Relaxed structures from a DFT study of Sc on Si's site in Si (Fd-3m)

They can include metastable forms and reference structures, such as a clean host or a free molecule. Learned potentials proposed many of the starting structures, and made any amorphous part.

A periodic cell (ScSi255, charge -1), relaxed in HSE06:
256
Lattice="-10.8781 10.8781 10.8781 10.8781 -10.8781 10.8781 10.8781 10.8781 -10.8781" pbc="T T T"
Si 9.52 9.518 -9.518
Si 10.88 8.159 -8.158
Si 8.159 10.877 -8.16
Si 9.52 6.799 -6.799
Si 14.917 6.811 -6.758
Si 5.438 5.44 -5.44
Si 10.877 5.439 -5.437
Si 8.159 8.157 -5.44
Si 13.563 8.151 -5.405
Si 8.158 13.596 -5.439
Si 5.438 16.316 -5.437
Si 4.08 4.079 -4.078
Si 9.518 4.081 -4.081
Si 14.96 4.082 -4.081
Si 6.798 6.799 -4.079
Si 12.211 6.8 -4.053
Si 4.079 9.516 -4.081
Si 9.516 9.518 -4.077
Si 6.797 12.212 -4.105
Si 4.077 14.955 -4.078
Si 5.446 13.563 -2.753
Si 5.438 2.719 -2.721
Si 10.878 2.72 -2.72
Si 16.317 2.718 -2.719
Si 2.736 5.439 -2.703
Si 8.157 5.438 -2.719
Si 13.595 5.439 -2.719
Si 5.44 8.159 -2.719
Si 10.861 8.158 -2.703
Si 2.719 10.877 -2.72
Si 8.158 10.878 -2.721
Si 4.082 1.357 -1.357
Si 14.959 1.361 -1.359
Si 20.396 1.358 -1.358
Si 1.361 4.079 -1.358
Si 6.799 4.077 -1.36
Si 12.239 4.081 -1.359
Si 1.358 9.516 -1.359
Si 6.798 9.52 -1.36
Si 12.236 9.518 -1.358
Si 4.077 12.238 -1.361
Si 6.787 14.917 -1.4
Si 1.36 14.955 -1.361
Si 4.038 17.665 -1.4
Si 4.089 6.799 -1.349
Si 9.507 6.798 -1.349
Si 5.299 16.178 -0.139
Si -0.001 0.002 0
Si 10.912 0.034 0.007
Si 16.316 -0.001 0.001
Si 2.717 2.719 0
Si 8.159 2.717 -0.001
Si 13.614 2.736 0
Si -0.001 5.44 -0.001
Si 5.443 5.437 0.005
Si 10.877 5.438 0.001
Si 2.72 8.159 0.001
Si 8.153 8.16 0.005
Si 5.438 10.88 -0.001
Si 2.685 13.563 0.007
Si 0.002 16.316 -0.001
Si 9.558 -1.32 1.348
Si 4.038 14.917 1.348
Si 14.955 -1.36 1.359
Si 4.038 -1.32 1.372
Si 1.333 1.385 1.361
Si 6.798 1.358 1.36
Si 12.263 1.385 1.359
Si 17.676 1.36 1.36
Si 4.079 4.077 1.36
Si 9.518 4.077 1.359
Si 14.967 4.089 1.361
Si 1.359 6.799 1.36
Si 6.798 6.799 1.36
Si 12.237 6.799 1.36
Si 4.079 9.52 1.359
Si 9.518 9.52 1.36
Si 1.333 12.212 1.359
Si 6.798 12.239 1.36
Si -1.358 14.957 1.359
Si 1.361 17.677 1.36
Si 2.685 0.034 2.713
Si 8.156 -0.005 2.718
Si 13.597 0.001 2.72
Si -0.017 2.736 2.719
Si 5.438 2.717 2.721
Si 10.879 2.719 2.72
Si 16.318 2.72 2.72
Si 2.72 5.438 2.718
Si 8.154 5.437 2.715
Si 13.598 5.44 2.72
Si -0.001 8.157 2.72
Si 5.443 8.16 2.715
Si 10.877 8.159 2.718
Si -2.721 10.877 2.72
Si 2.717 10.878 2.719
Si 8.159 10.88 2.721
Si -0.001 13.596 2.72
Si 5.44 13.602 2.718
Si 2.723 16.319 2.718
Si 5.3 -2.581 2.858
Si 9.558 -4.091 4.12
Si 14.955 -4.08 4.079
Si 1.36 -1.358 4.081
Si 12.235 -1.363 4.076
Si 17.677 -1.371 4.069
Si 6.787 -1.32 4.12
Si -1.362 1.361 4.079
Si 4.077 1.359 4.081
Si 9.515 1.357 4.076
Si 14.957 1.358 4.078
Si -4.08 4.079 4.081
Si 1.358 4.081 4.079
Si 6.798 4.077 4.079
Si 12.236 4.079 4.078
Si -1.36 6.799 4.081
Si 4.089 6.798 4.069
Si 9.507 6.799 4.069
Si -4.079 9.518 4.081
Si 1.361 9.518 4.078
Si 6.799 9.52 4.079
Si -1.361 12.239 4.078
Si 4.082 12.24 4.076
Si 6.81 14.917 4.12
Si 1.361 14.96 4.076
Si 8.156 -2.722 5.435
Si 13.597 -2.72 5.441
Si -0.002 0 5.439
Si 10.876 -0.002 5.437
Si 16.317 -0.017 5.422
Si 2.719 2.72 5.439
Si 8.158 2.719 5.441
Si 13.597 2.719 5.438
Si 0.001 5.439 5.439
Si 5.44 5.438 5.438
Si 10.861 5.439 5.422
Si -2.719 8.159 5.441
Si 2.736 8.158 5.422
Si 8.157 8.159 5.438
Si 13.595 8.158 5.439
Si -5.44 10.88 5.439
Si 0 10.878 5.438
Si 5.439 10.878 5.441
Si -2.72 13.614 5.422
Si 2.721 13.6 5.437
Si 10.911 -5.432 5.473
Si 5.446 0.034 5.473
Si 8.151 13.563 5.473
Si 6.798 -4.079 6.797
Si 12.263 -4.081 6.825
Si 4.077 -1.358 6.798
Si 9.515 -1.363 6.797
Si 1.358 1.361 6.801
Si 6.797 1.385 6.825
Si 12.236 1.358 6.797
Si -1.363 4.082 6.801
Si 4.079 4.081 6.801
Si 9.516 4.079 6.797
Si -4.08 6.799 6.8
Si 1.385 6.8 6.773
Si 6.798 6.799 6.799
Si 12.212 6.797 6.773
Si -6.796 9.515 6.801
Si -1.358 9.52 6.799
Si 4.08 9.518 6.797
Si 9.518 9.516 6.801
Si 1.361 12.239 6.797
Si 6.799 12.212 6.825
Si -4.079 12.263 6.773
Si 13.563 5.446 8.125
Si 0.034 8.151 8.125
Si -2.727 10.912 8.125
Si 10.878 -8.159 8.16
Si 8.159 -5.44 8.157
Si 5.438 -2.719 8.157
Si 10.879 -2.72 8.159
Si 2.719 0 8.16
Si 8.158 0.002 8.159
Si -0.002 2.721 8.161
Si 5.439 2.736 8.175
Si 10.877 2.719 8.159
Si -2.722 5.441 8.163
Si 2.719 5.439 8.157
Si 8.159 5.44 8.159
Si -5.438 8.157 8.163
Si 5.438 8.157 8.159
Si 10.878 8.158 8.157
Si -8.157 10.876 8.161
Si 2.72 10.878 8.158
Si 8.158 10.861 8.176
Si 6.799 -6.799 9.516
Si 4.079 -4.079 9.517
Si 9.518 -4.08 9.516
Si 6.798 -1.36 9.517
Si -1.363 1.362 9.521
Si 4.079 1.361 9.52
Si 9.516 1.358 9.519
Si 1.357 4.082 9.522
Si 6.799 4.089 9.529
Si -1.32 6.811 9.478
Si 4.077 6.799 9.518
Si 9.52 6.798 9.519
Si -9.517 9.515 9.521
Si 1.359 9.52 9.516
Si 6.797 9.508 9.529
Si -4.068 9.558 9.478
Si -1.358 12.237 9.516
Si -2.583 8.296 10.741
Si 8.157 -8.158 10.878
Si 5.443 -5.435 10.876
Si 2.72 -2.721 10.878
Si 8.153 -2.724 10.876
Si 0.001 0 10.878
Si 5.44 -0.001 10.878
Si 10.861 -0.017 10.878
Si -2.722 2.724 10.88
Si 2.719 2.717 10.878
Si 8.159 2.72 10.88
Si -0.005 5.441 10.88
Si 5.437 5.443 10.883
Si -8.155 8.157 10.88
Si 2.717 8.159 10.877
Si 8.16 8.154 10.883
Si -5.438 10.873 10.88
Si 9.507 -6.789 12.237
Si 6.798 -4.08 12.238
Si 4.089 -1.371 12.237
Si 9.507 -1.371 12.239
Si 1.385 1.334 12.239
Si 6.798 1.36 12.238
Si -1.32 4.039 12.25
Si 4.077 4.079 12.238
Sc -4.081 6.796 12.239
Si 1.358 6.799 12.238
Si 6.798 6.798 12.238
Si 8.154 -5.435 13.6
Si 5.443 -2.724 13.6
Si 2.736 -0.017 13.598
Si 0.033 2.685 13.591
Si 5.438 2.72 13.596
Si 2.717 5.438 13.599
Si 8.16 5.443 13.593
Si -0.005 8.157 13.596
Si 5.437 8.154 13.593
Si -2.581 5.3 13.737
Si 6.797 4.089 14.947
Si 4.079 -4.08 14.96
Si 1.361 -1.362 14.957
Si -1.358 1.36 14.959
Si 4.08 1.358 14.957
Si 1.358 4.077 14.959
Si 0 -0.001 16.317
Si 2.72 2.719 16.317
Si -5.438 5.441 16.313
Si 1.361 1.358 17.679
Si -1.359 4.077 17.676

A periodic cell (ScSi255, charge +1), relaxed in DD-r2SCAN (8.5% exact exchange):
256
Lattice="-10.8755 10.8755 10.8755 10.8755 -10.8755 10.8755 10.8755 10.8755 -10.8755" pbc="T T T"
Si 9.527 9.525 -9.513
Si 10.879 8.157 -8.157
Si 8.158 10.877 -8.156
Si 6.798 9.517 -6.799
Si 5.441 5.437 -5.434
Si 16.303 5.442 -5.429
Si 8.152 8.148 -5.447
Si 13.594 8.154 -5.44
Si 4.086 4.084 -4.064
Si 6.799 6.795 -4.076
Si 12.237 6.768 -4.104
Si 4.076 9.517 -4.077
Si 9.523 9.498 -4.095
Si 6.791 12.24 -4.084
Si 4.084 14.963 -4.079
Si 10.869 8.11 -2.758
Si 5.438 2.715 -2.715
Si 16.297 2.719 -2.699
Si 2.715 5.44 -2.712
Si 8.154 5.427 -2.721
Si 13.591 5.431 -2.721
Si 5.428 8.148 -2.723
Si 8.127 10.828 -2.748
Si 2.719 10.877 -2.717
Si 5.446 13.596 -2.711
Si 1.359 4.077 -1.354
Si 6.796 4.071 -1.357
Si 12.234 4.074 -1.358
Si 17.672 4.076 -1.352
Si 4.074 6.793 -1.353
Si 9.511 6.783 -1.364
Si 14.961 6.783 -1.365
Si 12.243 9.443 -1.42
Si 6.779 9.498 -1.351
Si 9.503 12.134 -1.371
Si 4.078 12.238 -1.36
Si 14.944 1.357 -1.347
Si 1.362 9.525 -1.347
Si 0.006 0.003 0.001
Si 16.312 0 0.005
Si 2.716 2.712 0.001
Si 8.157 2.715 0.001
Si 13.591 2.718 0.007
Si 0 5.437 0.004
Si 5.421 5.418 0
Si 10.873 5.432 -0.002
Si 16.313 5.434 0.004
Si 8.117 8.11 -0.006
Si 13.595 8.136 -0.016
Si 2.718 8.157 0.005
Si 10.901 10.655 0.026
Si 0 10.878 0.007
Si 5.434 10.877 0
Si 2.718 13.603 -0.008
Si 0.003 16.313 0.001
Si 4.077 -1.359 1.359
Si 14.954 -1.359 1.363
Si 1.355 1.364 1.361
Si 6.797 1.356 1.359
Si 12.23 1.358 1.356
Si 17.673 1.36 1.363
Si 4.069 4.067 1.362
Si 9.517 4.074 1.359
Si 14.955 4.077 1.365
Si 1.358 6.797 1.363
Si 6.771 6.768 1.362
Si 12.231 6.793 1.356
Si 9.455 9.443 1.368
Si -1.359 9.515 1.365
Si 4.078 9.516 1.363
Si 1.361 12.239 1.356
Si 6.798 12.221 1.374
Si -1.355 14.952 1.359
Si 4.078 14.954 1.356
Si 1.363 17.672 1.359
Si 5.435 -2.716 2.723
Si 10.875 -2.716 2.718
Si 16.316 -2.717 2.719
Si 2.716 0.002 2.719
Si 8.158 -0.001 2.718
Si 13.592 0 2.717
Si -0.009 2.727 2.719
Si 5.437 2.714 2.719
Si 10.882 2.718 2.717
Si 16.317 2.719 2.725
Si 2.717 5.436 2.72
Si 8.154 5.431 2.716
Si 13.591 5.438 2.717
Si 10.859 8.136 2.72
Si -0.001 8.153 2.725
Si 5.435 8.154 2.719
Si 2.718 10.878 2.717
Si 8.156 10.866 2.729
Si 0 13.588 2.717
Si 5.434 13.594 2.718
Si -2.712 16.315 2.716
Si 2.719 16.311 2.718
Si 9.524 -4.061 4.097
Si 14.96 -4.075 4.085
Si 1.362 -1.36 4.078
Si 6.798 -1.358 4.077
Si 12.238 -1.359 4.079
Si -1.36 1.363 4.079
Si 4.078 1.356 4.078
Si 9.527 1.357 4.069
Si 14.953 1.361 4.078
Si -4.08 4.088 4.084
Si 1.355 4.079 4.079
Si 6.801 4.072 4.074
Si 12.24 4.077 4.08
Si -1.369 6.798 4.084
Si 4.076 6.796 4.077
Si 9.51 6.783 4.087
Si 1.358 9.517 4.078
Si 6.793 9.509 4.085
Si -1.359 12.23 4.08
Si 4.078 12.232 4.079
Si 1.362 14.942 4.069
Si 6.779 14.946 4.097
Si -4.065 14.96 4.087
Si -1.354 17.669 4.074
Si 4.076 17.672 4.077
Si 9.455 12.227 4.151
Si 8.152 -2.709 5.447
Si 13.594 -2.717 5.441
Si 0 0.001 5.435
Si 5.44 0 5.436
Si 10.879 0 5.437
Si 16.31 -0.004 5.436
Si -2.712 2.721 5.446
Si 2.717 2.719 5.435
Si 8.175 2.719 5.422
Si 13.6 2.719 5.442
Si -0.002 5.431 5.446
Si 5.446 5.442 5.429
Si 10.879 5.434 5.439
Si -2.736 8.165 5.43
Si 2.722 8.159 5.436
Si 8.157 8.153 5.442
Si -0.001 10.87 5.442
Si 5.435 10.876 5.441
Si -2.716 13.591 5.439
Si 2.718 13.59 5.437
Si -0.001 16.294 5.422
Si 10.869 -5.399 5.485
Si 10.859 10.874 5.458
Si 8.117 13.601 5.485
Si 9.511 -6.793 6.812
Si 6.799 -4.08 6.8
Si 12.237 -4.052 6.826
Si 4.084 -1.366 6.794
Si 9.522 -1.355 6.801
Si 1.373 1.346 6.798
Si 6.826 1.357 6.772
Si 12.238 1.36 6.798
Si -1.351 4.069 6.824
Si 4.096 4.07 6.78
Si 9.522 4.076 6.797
Si -4.083 6.801 6.794
Si 1.354 6.803 6.792
Si 6.799 6.795 6.799
Si 12.231 6.828 6.767
Si -1.369 9.51 6.797
Si 4.076 9.518 6.799
Si 9.51 9.508 6.811
Si -4.109 12.238 6.767
Si 1.358 12.231 6.798
Si 6.771 12.233 6.826
Si -1.358 14.947 6.797
Si 4.074 14.948 6.801
Si 5.484 2.725 8.118
Si 2.766 5.467 8.127
Si 13.594 5.458 8.137
Si -5.446 8.165 8.141
Si -2.739 10.875 8.137
Si 10.873 -8.155 8.163
Si 8.154 -5.435 8.168
Si 5.441 -2.722 8.158
Si 10.875 -2.703 8.176
Si 2.728 -0.01 8.157
Si 8.163 0.003 8.155
Si 0.026 2.692 8.186
Si 10.879 2.718 8.157
Si -2.717 5.436 8.159
Si 8.167 5.44 8.154
Si -0.002 8.148 8.164
Si 5.446 8.166 8.153
Si 10.879 8.156 8.161
Si 2.717 10.875 8.159
Si 8.154 10.879 8.164
Si 0 13.59 8.157
Si 9.517 -9.516 9.521
Si 9.518 -4.078 9.523
Si 6.811 -1.368 9.511
Si 4.151 1.351 9.456
Si 9.52 1.36 9.518
Si -4.053 4.069 9.526
Si 1.46 4.09 9.504
Si 6.811 4.083 9.512
Si 12.236 4.091 9.503
Si -6.792 6.798 9.507
Si -1.351 6.771 9.526
Si 4.096 6.815 9.524
Si 9.522 6.798 9.519
Si -9.511 9.515 9.517
Si -4.08 9.51 9.507
Si 1.355 9.516 9.516
Si 6.801 9.52 9.523
Si -6.796 12.23 9.517
Si -1.373 12.233 9.503
Si 8.157 -8.157 10.88
Si 8.16 -2.719 10.879
Si 5.458 -0.001 10.859
Si -2.69 2.692 10.902
Si 2.939 2.693 10.901
Si 8.162 2.721 10.874
Si -5.43 5.431 10.874
Si 0.026 5.409 10.902
Si 5.484 5.477 10.87
Si -2.712 8.148 10.874
Si -8.151 8.153 10.875
Si 2.717 8.16 10.876
Si 8.175 8.173 10.875
Si -5.434 10.87 10.875
Si -0.009 10.876 10.868
Sc 0.438 2.28 11.314
Si 9.503 -6.784 12.237
Si 6.766 -4.048 12.232
Si 3.999 -1.28 12.191
Si 6.801 1.363 12.231
Si 4.15 4.139 12.243
Si -4.084 6.803 12.231
Si 1.373 6.796 12.249
Si 6.826 6.823 12.238
Si -1.36 9.516 12.232
Si -1.372 4.09 12.336
Si 2.568 0.15 13.445
Si 8.136 -5.418 13.595
Si 5.384 -2.666 13.574
Si 8.156 0.003 13.592
Si 5.458 2.735 13.596
Si 2.728 5.438 13.605
Si -2.749 5.467 13.642
Si 0.025 2.693 13.815
Si 4.062 -4.053 14.938
Si 1.315 -1.28 14.875
Si 6.772 -1.343 14.938
Si 3.999 1.404 14.875
Si 1.367 4.139 15.027
Si 5.429 -5.421 16.305
Si 2.698 -2.666 16.26
Si 5.384 0.02 16.26
Si 2.72 2.735 16.334
Si 4.062 -1.343 17.648
Si 1.355 1.363 17.677
Si 2.716 0.003 19.032

A periodic cell (ScSi255, net moment 1 μB), relaxed in DD-r2SCAN (8.5% exact exchange):
256
Lattice="-10.8755 10.8755 10.8755 10.8755 -10.8755 10.8755 10.8755 10.8755 -10.8755" pbc="T T T"
Si 10.874 8.156 -8.157
Si 6.828 9.493 -6.78
Si 12.233 9.515 -6.798
Si 9.516 12.231 -6.801
Si 5.436 5.411 -5.413
Si 10.876 5.437 -5.438
Si 8.183 8.158 -5.413
Si 5.456 10.852 -5.426
Si 9.517 4.077 -4.079
Si 6.8 6.794 -4.079
Si 12.235 6.798 -4.079
Si 4.079 9.515 -4.068
Si 9.534 9.516 -4.062
Si 6.801 12.236 -4.076
Si 4.087 14.983 -4.049
Si 5.436 2.707 -2.709
Si 16.311 2.744 -2.746
Si 2.72 5.433 -2.716
Si 8.158 5.436 -2.718
Si 13.596 5.44 -2.723
Si 5.443 8.151 -2.716
Si 10.887 8.158 -2.709
Si 2.719 10.874 -2.712
Si 8.161 10.874 -2.716
Si 5.44 13.594 -2.714
Si 2.714 16.329 -2.703
Si 4.076 1.352 -1.353
Si 1.359 4.078 -1.358
Si 6.795 4.077 -1.361
Si 12.233 4.081 -1.364
Si 4.078 6.796 -1.359
Si 9.516 6.799 -1.361
Si 1.358 9.515 -1.356
Si 6.798 9.516 -1.359
Si 4.079 12.236 -1.356
Si 1.36 14.954 -1.356
Si 2.718 2.717 0.001
Si 8.152 2.719 -0.002
Si 13.617 2.73 -0.019
Si 0.012 5.448 0.001
Si 5.436 5.437 0.001
Si 10.875 5.442 -0.002
Si 2.722 8.158 0.001
Si 8.157 8.157 0.001
Si 0 10.875 0.002
Si 5.435 10.871 0.001
Si 2.719 13.594 0.002
Si 8.146 13.582 0.001
Si -0.001 16.312 0.001
Si 12.175 1.419 1.307
Si 17.703 1.376 1.336
Si 4.077 -1.359 1.36
Si 1.358 1.358 1.359
Si 6.794 1.36 1.358
Si -1.341 4.095 1.359
Si 4.077 4.078 1.359
Si 9.487 4.107 1.35
Si 14.955 4.089 1.358
Si 1.366 6.803 1.361
Si 6.788 6.806 1.358
Si 12.234 6.8 1.358
Si -1.36 9.516 1.361
Si 4.077 9.516 1.361
Si 9.516 9.517 1.359
Si 1.365 12.229 1.36
Si 6.791 12.228 1.361
Si -1.346 14.94 1.361
Si 4.078 14.954 1.361
Si 1.358 17.672 1.36
Sc 14.759 -1.166 1.554
Si 2.716 -0.002 2.717
Si 8.149 -0.001 2.718
Si 19.03 -0.002 2.717
Si 0.001 2.719 2.719
Si 5.435 2.718 2.718
Si 16.332 2.73 2.695
Si 10.835 2.758 2.719
Si -2.715 5.44 2.717
Si 2.719 5.438 2.72
Si 13.595 5.445 2.718
Si 8.14 5.453 2.723
Si 0.001 8.157 2.719
Si 5.434 8.16 2.722
Si 10.876 8.158 2.718
Si -2.72 10.876 2.718
Si 2.721 10.873 2.721
Si 8.156 10.874 2.72
Si 0.008 13.586 2.719
Si 5.436 13.593 2.719
Si -2.702 16.296 2.714
Si 2.717 16.314 2.718
Si 13.222 0.371 3.091
Si 4.076 -4.072 4.071
Si 6.794 -1.361 4.079
Si 12.174 -1.412 4.139
Si 4.077 1.354 4.073
Si 9.51 1.357 4.076
Si 15.006 1.419 4.139
Si -4.074 4.081 4.08
Si 1.36 4.076 4.077
Si 6.793 4.079 4.078
Si 12.237 4.084 4.076
Si -1.359 6.798 4.078
Si 4.078 6.797 4.08
Si 9.515 6.8 4.077
Si 1.36 9.515 4.08
Si 6.797 9.516 4.08
Si -1.358 12.234 4.078
Si 4.079 12.234 4.08
Si -4.076 14.953 4.079
Si 1.36 14.952 4.078
Si 6.796 14.953 4.078
Si -1.359 17.67 4.079
Si 5.436 -5.428 5.426
Si 2.718 -2.718 5.436
Si 8.152 -2.721 5.438
Si 13.618 -2.738 5.45
Si 0.001 0 5.438
Si 5.435 -0.001 5.437
Si -2.716 2.716 5.435
Si 2.719 2.71 5.429
Si 8.153 2.72 5.439
Si -5.436 5.442 5.438
Si 0 5.437 5.436
Si 5.437 5.436 5.439
Si 10.874 5.44 5.439
Si -2.73 8.157 5.426
Si 2.718 8.156 5.439
Si 8.158 8.157 5.439
Si -0.001 10.875 5.436
Si 5.438 10.875 5.439
Si -2.718 13.593 5.437
Si 2.719 13.595 5.436
Si 10.835 0 5.478
Si 13.594 2.759 5.478
Si 9.517 -6.798 6.796
Si 6.794 -4.08 6.797
Si 12.233 -4.083 6.8
Si 4.077 -1.36 6.797
Si 9.487 -1.369 6.826
Si 1.36 1.358 6.796
Si 6.793 1.358 6.798
Si 12.237 1.357 6.803
Si -1.359 4.077 6.796
Si 4.076 4.064 6.784
Si 9.516 4.078 6.797
Si -4.078 6.799 6.797
Si 1.359 6.795 6.796
Si 6.796 6.798 6.797
Si 12.235 6.8 6.798
Si -6.797 9.517 6.797
Si -1.376 9.516 6.779
Si 4.079 9.514 6.798
Si 9.529 9.517 6.784
Si -4.08 12.235 6.797
Si 1.363 12.23 6.797
Si 6.799 12.235 6.796
Si -6.797 14.935 6.814
Si 4.078 14.97 6.779
Si 2.724 5.42 8.14
Si -0.025 8.158 8.13
Si 8.173 10.87 8.14
Si 10.877 -8.158 8.156
Si 8.158 -5.437 8.155
Si 5.436 -2.719 8.156
Si 10.875 -2.721 8.161
Si 2.719 0.001 8.157
Si 8.14 0.004 8.173
Si 0 2.717 8.156
Si 5.437 2.72 8.155
Si 10.874 2.72 8.16
Si -2.721 5.436 8.155
Si 8.156 5.438 8.157
Si -5.439 8.157 8.156
Si 5.438 8.156 8.158
Si 10.874 8.157 8.155
Si -8.158 10.874 8.157
Si -2.722 10.873 8.152
Si 2.721 10.873 8.159
Si 0.002 13.591 8.153
Si 6.8 -6.798 9.513
Si 4.078 -4.078 9.515
Si 9.516 -4.08 9.518
Si 1.366 -1.358 9.522
Si 6.788 -1.361 9.525
Si -1.359 1.359 9.517
Si 4.078 1.361 9.516
Si 9.515 1.358 9.52
Si -4.078 4.077 9.519
Si 1.359 4.077 9.514
Si 6.796 4.078 9.517
Si -6.796 6.806 9.525
Si -1.36 6.793 9.513
Si 4.077 6.774 9.494
Si 9.516 6.798 9.517
Si -9.518 9.516 9.516
Si -4.079 9.516 9.515
Si 1.342 9.493 9.485
Si 6.819 9.517 9.494
Si -1.363 12.236 9.511
Si 4.101 12.252 9.485
Si 2.654 8.08 10.799
Si 5.514 10.939 10.799
Si 10.874 -10.876 10.875
Si 8.183 -8.132 10.877
Si 5.443 -5.435 10.87
Si 2.723 -2.718 10.877
Si 8.157 -2.719 10.877
Si 0.001 0 10.877
Si 5.434 0.003 10.879
Si 2.718 2.72 10.875
Si 8.157 2.72 10.876
Si -5.439 5.437 10.877
Si -0.025 5.411 10.877
Si 5.438 5.439 10.875
Si -8.16 8.16 10.879
Si -2.723 8.151 10.87
Si 8.155 8.156 10.875
Si -5.439 10.871 10.877
Si -0.012 10.852 10.857
Si 6.798 -4.078 12.235
Si 4.077 -1.358 12.236
Si 1.36 1.36 12.234
Si 6.797 1.361 12.235
Si -1.376 4.06 12.235
Si 4.079 4.079 12.234
Si -4.079 6.796 12.235
Si 1.342 6.766 12.212
Si 6.819 6.775 12.236
Si -1.37 9.514 12.234
Si 9.515 9.514 12.233
Si 5.435 -2.718 13.59
Si 2.721 0.002 13.592
Si -0.001 2.717 13.594
Si 5.438 2.72 13.595
Si -2.722 5.433 13.593
Si 2.721 5.44 13.592
Si -0.012 8.137 13.571
Si -5.439 8.158 13.59
Si 5.514 8.08 13.658
Si 1.365 -1.359 14.948
Si 6.791 -1.358 14.947
Si 1.363 4.078 14.95
Si 4.079 -4.075 14.955
Si -1.358 1.359 14.953
Si 4.079 1.36 14.953
Si -1.363 6.792 14.955
Si 4.101 6.766 14.971
Si 2.719 -2.717 16.313
Si 0.008 0 16.305
Si 5.436 0 16.312
Si -2.718 2.718 16.312
Si 2.719 2.717 16.314
Si 0.002 5.434 16.311
Si 1.36 1.359 17.671
Si -1.359 1.359 20.389
